Relaxed crystal structures

BaSiO3 (Pnma), relaxed in r2SCAN:
{"group": "Pnma", "cell": {"a": 4.841, "b": 11.048, "c": 5.52}, "sites": [["Ba", "4a", 0, 0, 0], ["Si", "4c", -0.0521, 0.25, 0.424], ["O", "4c", 0.1127, 0.25, 0.1558], ["O", "8d", 0.0071, 0.1222, 0.5482]]}

BaSiS3 (Pnma), relaxed in r2SCAN:
{"group": "Pnma", "cell": {"a": 5.845, "b": 13.573, "c": 6.223}, "sites": [["Ba", "4a", 0, 0, 0], ["Si", "4c", -0.1045, 0.25, 0.3991], ["S", "4c", 0.0188, 0.25, 0.0689], ["S", "8d", -0.0073, 0.1122, 0.5185]]}

BaSiSe2S (Pnma), relaxed in r2SCAN:
{"group": "Pnma", "cell": {"a": 5.981, "b": 14.244, "c": 6.425}, "sites": [["Ba", "4a", 0, 0, 0], ["Si", "4c", -0.1099, 0.25, 0.3906], ["S", "4c", 0.021, 0.25, 0.0743], ["Se", "8d", -0.0068, 0.1102, 0.5174]]}

BaSiSe3 (Pnma), relaxed in r2SCAN:
{"group": "Pnma", "cell": {"a": 6.127, "b": 14.288, "c": 6.437}, "sites": [["Ba", "4a", 0, 0, 0], ["Si", "4c", -0.1132, 0.25, 0.3961], ["Se", "4c", 0.0056, 0.25, 0.0534], ["Se", "8d", -0.009, 0.1093, 0.5161]]}

BaSiTeSe2 (Pnma), relaxed in r2SCAN:
{"group": "Pnma", "cell": {"a": 6.364, "b": 14.463, "c": 6.519}, "sites": [["Ba", "4a", 0, 0, 0], ["Si", "4c", -0.1218, 0.25, 0.404], ["Te", "4c", -0.0184, 0.25, 0.0276], ["Se", "8d", -0.0159, 0.1084, 0.5129]]}

RaSiTeSe2 (Pnma), relaxed in r2SCAN:
{"group": "Pnma", "cell": {"a": 6.442, "b": 14.615, "c": 6.643}, "sites": [["Ra", "4a", 0, 0, 0], ["Si", "4c", -0.1155, 0.25, 0.4026], ["Te", "4c", -0.0095, 0.25, 0.0332], ["Se", "8d", -0.0115, 0.1104, 0.5125]]}

RaSiSe3 (Pnma), relaxed in r2SCAN:
{"group": "Pnma", "cell": {"a": 6.224, "b": 14.402, "c": 6.597}, "sites": [["Ra", "4a", 0, 0, 0], ["Si", "4c", -0.1083, 0.25, 0.3946], ["Se", "4c", 0.0139, 0.25, 0.0611], ["Se", "8d", -0.0069, 0.1111, 0.5156]]}

BaSiSeS2 (Pnma), relaxed in r2SCAN:
{"group": "Pnma", "cell": {"a": 5.99, "b": 13.668, "c": 6.249}, "sites": [["Ba", "4a", 0, 0, 0], ["Si", "4c", -0.1077, 0.25, 0.4045], ["Se", "4c", 0.0035, 0.25, 0.0487], ["S", "8d", -0.0102, 0.1117, 0.5169]]}

HgSiSe3 (Pnma), relaxed in r2SCAN:
{"group": "Pnma", "cell": {"a": 6.097, "b": 13.133, "c": 7.076}, "sites": [["Hg", "4a", 0, 0, 0], ["Si", "4c", -0.3057, 0.25, 0.3978], ["Se", "4c", -0.186, 0.25, 0.0866], ["Se", "8d", -0.1731, 0.1094, 0.5472]]}

HgSiS3 (Pnma), relaxed in r2SCAN:
{"group": "Pnma", "cell": {"a": 5.77, "b": 12.615, "c": 6.812}, "sites": [["Hg", "4a", 0, 0, 0], ["Si", "4c", -0.3029, 0.25, 0.399], ["S", "4c", -0.1788, 0.25, 0.0987], ["S", "8d", -0.1797, 0.1128, 0.5461]]}
